Relaxed crystal structures

BaPtCl6 (R-3m), relaxed in r2SCAN+D3:
{"group": "R-3m", "cell": {"a": 9.369, "c": 8.046}, "sites": [["Ba", "3a", 0, 0, 0], ["Pt", "3b", 0, 0, 0.5], ["Cl", "18h", 0.1152, 0.8848, 0.6721]]}

BaHCl (P4/nmm), relaxed in r2SCAN+D3:
{"group": "P4/nmm", "origin": 2, "cell": {"a": 4.378, "c": 7.181}, "sites": [["Ba", "2c", 0.25, 0.25, 0.2074], ["H", "2a", 0.75, 0.25, 0], ["Cl", "2c", 0.25, 0.25, 0.6543]]}

BaBrCl (Pnma), relaxed in r2SCAN+D3:
{"group": "Pnma", "cell": {"a": 8.153, "b": 4.809, "c": 9.491}, "sites": [["Ba", "4c", 0.2638, 0.25, 0.122], ["Cl", "4c", 0.1433, 0.25, 0.4328], ["Br", "4c", 0.0293, 0.25, 0.8283]]}

Ba3PCl3 (Pm-3m), relaxed in r2SCAN+D3:
{"group": "Pm-3m", "cell": {"a": 6.366}, "sites": [["P", "1a", 0, 0, 0], ["Ba", "3d", 0.5, 0, 0], ["Cl", "3c", 0, 0.5, 0.5]]}

BaGa2Cl4 (P4/mmm), relaxed in r2SCAN+D3:
{"group": "P4/mmm", "cell": {"a": 6.009, "c": 6.216}, "sites": [["Ba", "1a", 0, 0, 0], ["Ga", "2e", 0, 0.5, 0.5], ["Cl", "2f", 0, 0.5, 0], ["Cl", "1b", 0, 0, 0.5], ["Cl", "1d", 0.5, 0.5, 0.5]]}

GaCl (Fm-3m), relaxed in r2SCAN+D3:
{"group": "Fm-3m", "cell": {"a": 6.133}, "sites": [["Ga", "4a", 0, 0, 0], ["Cl", "4b", 0.5, 0.5, 0.5]]}

BaPtCl5 (P-4m2), relaxed in r2SCAN+D3:
{"group": "P-4m2", "cell": {"a": 6.642, "c": 9.864}, "sites": [["Pt", "1a", 0, 0, 0], ["Pt", "1d", 0, 0, 0.5], ["Ba", "2g", 0, 0.5, 0.2577], ["Cl", "2e", 0, 0, 0.2415], ["Cl", "4h", 0.2479, 0.2479, 0], ["Cl", "4i", 0.2475, 0.2475, 0.5]]}

BaGa3SCl3 (Pm-3m), relaxed in r2SCAN+D3:
{"group": "Pm-3m", "cell": {"a": 6.102}, "sites": [["S", "1a", 0, 0, 0], ["Ga", "3d", 0.5, 0, 0], ["Cl", "3c", 0, 0.5, 0.5], ["Ba", "1b", 0.5, 0.5, 0.5]]}

Ba2PtCl2 (P-3m1), relaxed in r2SCAN+D3:
{"group": "P-3m1", "cell": {"a": 4.863, "c": 7.912}, "sites": [["Pt", "1a", 0, 0, 0], ["Ba", "2d", "1/3", "2/3", 0.217], ["Cl", "2d", "1/3", "2/3", 0.6303]]}

BaICl (Pnma), relaxed in r2SCAN+D3:
{"group": "Pnma", "cell": {"a": 8.559, "b": 4.991, "c": 9.697}, "sites": [["Ba", "4c", 0.2816, 0.25, 0.12], ["Cl", "4c", 0.1448, 0.25, 0.4328], ["I", "4c", 0.024, 0.25, 0.8287]]}

BaCdCl4 (I41/a), relaxed in r2SCAN+D3:
{"group": "I4_1/a", "origin": 2, "cell": {"a": 6.904, "c": 14.82}, "sites": [["Cd", "4a", 0, 0.25, 0.125], ["Ba", "4b", 0, 0.25, 0.625], ["Cl", "16f", 0.1729, -0.0028, 0.214]]}
